Relaxed structures: R-3 CrGeTe3(0001) on R-3m RbHoS2(0001)

2 cells of CrGeTe3(0001) on 6 of RbHoS2(0001), with [2-1-10] along [1-100]; the film is strained by +1.3% and +1.3% in the plane and −1.5% along its normal. The learned potential PET-MAD placed the film on the substrate, for up to three pairs of terminations. DFT then relaxed up to 6 Å on each side of the interface, with the rest of the substrate held and the rest of the film rigid, and the same atoms of each slab alone.

The interface (16 Cr, 16 Ge, 18 Ho, 18 Rb, 36 S and 48 Te atoms), relaxed in r2SCAN+rVV10:
152
Lattice="-6.0337 -3.4836 0 6.0337 -10.4507 0 0 0 64" pbc="T T F"
Rb 1.987 -10.465 7.35
Rb -0.024 -6.981 7.35
Rb -2.035 -3.498 7.35
S 0.001 -11.609 9.429
S 4.013 -11.615 9.406
S -2.011 -8.125 9.429
S 2.002 -8.131 9.406
S -4.022 -4.642 9.429
S -0.009 -4.648 9.406
Ho 1.989 -12.784 10.913
Ho -0.022 -9.3 10.913
Ho 4.033 -9.284 10.875
Ho -2.034 -5.817 10.913
Ho 2.021 -5.801 10.875
Ho 0.01 -2.317 10.875
S 6.018 -10.457 12.388
S 2.022 -10.442 12.389
S 0.01 -6.958 12.389
S 4.006 -6.974 12.388
S -2.001 -3.474 12.389
S 1.995 -3.49 12.388
Rb 0 -11.612 14.702
Rb -2.011 -8.128 14.702
Rb 2.011 -8.128 14.702
Rb -4.022 -4.645 14.702
Rb 0 -4.645 14.702
Rb -2.011 -1.161 14.702
S 0 -9.29 17.04
S 4.022 -9.29 17.04
S -2.011 -5.806 17.04
S 2.011 -5.806 17.04
S -4.022 -2.322 17.04
S 0 -2.322 17.04
Ho 2.011 -10.451 18.504
Ho 0 -6.967 18.504
Ho 4.022 -6.967 18.504
Ho -2.011 -3.484 18.504
Ho 2.011 -3.484 18.504
Ho 0 0 18.504
S 0 -11.612 19.969
S -2.011 -8.128 19.969
S 2.011 -8.128 19.969
S -4.022 -4.645 19.969
S 0 -4.645 19.969
S -2.011 -1.161 19.969
Rb 0 -9.29 22.306
Rb 4.022 -9.29 22.306
Rb -2.011 -5.806 22.306
Rb 2.011 -5.806 22.306
Rb -4.022 -2.322 22.306
Rb 0 -2.322 22.306
S 2 -10.461 24.605
S -2.002 -10.445 24.609
S -4.016 -6.962 24.617
S -0.015 -6.973 24.607
S -6.024 -3.483 24.615
S -2.026 -3.494 24.613
Ho -0.016 -11.623 26.111
Ho -2.028 -8.14 26.113
Ho 2.024 -8.123 26.07
Ho -4.042 -4.658 26.121
Ho 0.011 -4.639 26.083
Ho -2 -1.157 26.08
S 2.015 -12.767 27.534
S 0.009 -9.288 27.523
S 4.014 -9.292 27.51
S -2.003 -5.808 27.537
S 2.006 -5.816 27.513
S -0.013 -2.33 27.525
Rb 2.027 -10.428 29.665
Rb 0.027 -6.978 29.666
Rb -2.027 -3.493 29.674
Te -0.154 -9.409 32.748
Te 4.258 -9.403 32.739
Te 2.031 -5.576 32.741
Te 2.035 -12.55 32.776
Te -1.78 -5.912 32.779
Te -0.159 -2.447 32.777
Ge 2.056 -8.124 33.294
Ge -3.997 -4.65 33.295
Cr 0.021 -11.607 34.475
Cr -1.978 -8.145 34.453
Cr 0.036 -4.646 34.485
Cr -1.976 -1.161 34.46
Ge 2.039 -8.134 35.677
Ge -3.994 -4.649 35.683
Te 2.055 -10.689 36.172
Te -1.787 -10.328 36.171
Te 5.85 -10.341 36.171
Te -0.179 -6.865 36.174
Te 2.061 -3.728 36.172
Te -1.785 -3.358 36.17
Te 0.256 -9.402 39.598
Te 4.033 -9.048 39.598
Te 1.838 -5.954 39.598
Te -2.001 -5.564 39.598
Te -4.196 -2.47 39.598
Te 0.256 -2.435 39.598
Ge -1.98 -8.134 40.124
Ge -1.98 -1.167 40.124
Cr 0.031 -11.618 41.277
Cr 2.042 -8.134 41.32
Cr -3.991 -4.651 41.32
Cr 0.031 -4.651 41.277
Ge -1.98 -8.134 42.472
Ge -1.98 -1.167 42.472
Te 1.818 -10.351 42.999
Te 4.074 -7.221 42.999
Te 0.235 -6.832 42.999
Te -1.96 -3.737 42.999
Te 1.818 -3.384 42.999
Te -5.798 -3.348 42.999
Te 3.849 -9.437 46.427
Te 0.01 -9.048 46.427
Te -2.184 -5.954 46.427
Te 2.267 -5.918 46.427
Te -3.767 -2.435 46.427
Te 0.011 -2.081 46.427
Ge 0.031 -11.618 46.953
Ge 0.031 -4.651 46.953
Cr -1.98 -8.134 48.149
Cr 2.042 -8.134 48.106
Cr -3.991 -4.651 48.106
Cr -1.98 -1.167 48.149
Ge 0.031 -11.618 49.301
Ge 0.031 -4.651 49.301
Te 2.246 -10.315 49.828
Te 0.052 -7.221 49.828
Te 3.829 -6.867 49.828
Te -3.787 -6.832 49.828
Te -2.205 -3.384 49.828
Te 0.052 -0.254 49.828
Te 2.022 -12.532 53.256
Te -0.173 -9.437 53.256
Te 4.278 -9.402 53.256
Te -1.755 -5.918 53.256
Te 2.022 -5.564 53.256
Te -0.173 -2.47 53.256
Ge 2.042 -8.134 53.782
Ge -3.991 -4.651 53.782
Cr -1.98 -8.134 54.935
Cr -1.98 -1.167 54.935
Cr 0.031 -11.618 54.978
Cr 0.031 -4.651 54.978
Ge 2.042 -8.134 56.13
Ge -3.991 -4.651 56.13
Te 2.063 -10.704 56.657
Te 5.84 -10.351 56.657
Te -1.776 -10.315 56.657
Te -0.194 -6.867 56.657
Te 2.063 -3.737 56.657
Te -1.776 -3.348 56.657

The strained slab of R-3 CrGeTe3(0001) alone (16 Cr, 16 Ge and 48 Te atoms), relaxed in r2SCAN+rVV10:
80
Lattice="-6.0337 -3.4836 0 6.0337 -10.4507 0 0 0 38.4" pbc="T T F"
Te 2.028 -12.54 7.25
Te 4.264 -9.402 7.25
Te -0.166 -9.421 7.256
Te -1.77 -5.917 7.251
Te 2.03 -5.574 7.251
Te -0.166 -2.454 7.257
Ge 2.044 -8.132 7.768
Ge -3.99 -4.647 7.768
Cr -1.979 -8.132 8.942
Cr -1.981 -1.166 8.941
Cr 0.03 -11.616 8.967
Cr 0.031 -4.648 8.968
Ge 2.041 -8.133 10.146
Ge -3.993 -4.649 10.146
Te 2.058 -10.69 10.658
Te -1.785 -10.323 10.652
Te 5.854 -10.35 10.658
Te -0.179 -6.865 10.658
Te 2.06 -3.722 10.658
Te -1.785 -3.356 10.652
Te 0.256 -9.399 14.085
Te 4.033 -9.045 14.085
Te 1.838 -5.951 14.085
Te -2.001 -5.562 14.085
Te -4.196 -2.468 14.085
Te 0.256 -2.432 14.085
Ge -1.98 -8.132 14.612
Ge -1.98 -1.165 14.612
Cr 0.031 -11.616 15.764
Cr 2.042 -8.132 15.807
Cr -3.991 -4.648 15.807
Cr 0.031 -4.648 15.764
Ge -1.98 -8.132 16.959
Ge -1.98 -1.165 16.959
Te 0.235 -13.796 17.486
Te 1.818 -10.348 17.486
Te 4.074 -7.218 17.486
Te 0.235 -6.829 17.486
Te -1.96 -3.735 17.486
Te 1.818 -3.381 17.486
Te 3.849 -9.435 20.914
Te 0.01 -9.045 20.914
Te -2.184 -5.951 20.914
Te 2.267 -5.915 20.914
Te -3.767 -2.432 20.914
Te 0.011 -2.078 20.914
Ge 0.031 -11.616 21.441
Ge 0.031 -4.648 21.441
Cr -1.98 -8.132 22.636
Cr 2.042 -8.132 22.593
Cr -3.991 -4.648 22.593
Cr -1.98 -1.165 22.636
Ge 0.031 -11.616 23.788
Ge 0.031 -4.648 23.788
Te 2.247 -10.313 24.315
Te 0.052 -7.218 24.315
Te 3.829 -6.865 24.315
Te -3.787 -6.829 24.315
Te -2.205 -3.381 24.315
Te 0.052 -0.251 24.315
Te 2.022 -12.529 27.743
Te -0.173 -9.435 27.743
Te 4.278 -9.399 27.743
Te -1.755 -5.915 27.743
Te 2.022 -5.562 27.743
Te -0.173 -2.468 27.743
Ge 2.042 -8.132 28.27
Ge -3.991 -4.648 28.27
Cr -1.98 -8.132 29.422
Cr -1.98 -1.165 29.422
Cr 0.031 -11.616 29.465
Cr 0.031 -4.648 29.465
Ge 2.042 -8.132 30.617
Ge -3.991 -4.648 30.617
Te 2.063 -10.702 31.144
Te -1.776 -10.313 31.144
Te 5.84 -10.348 31.144
Te -0.194 -6.865 31.144
Te 2.063 -3.735 31.144
Te -1.776 -3.345 31.144
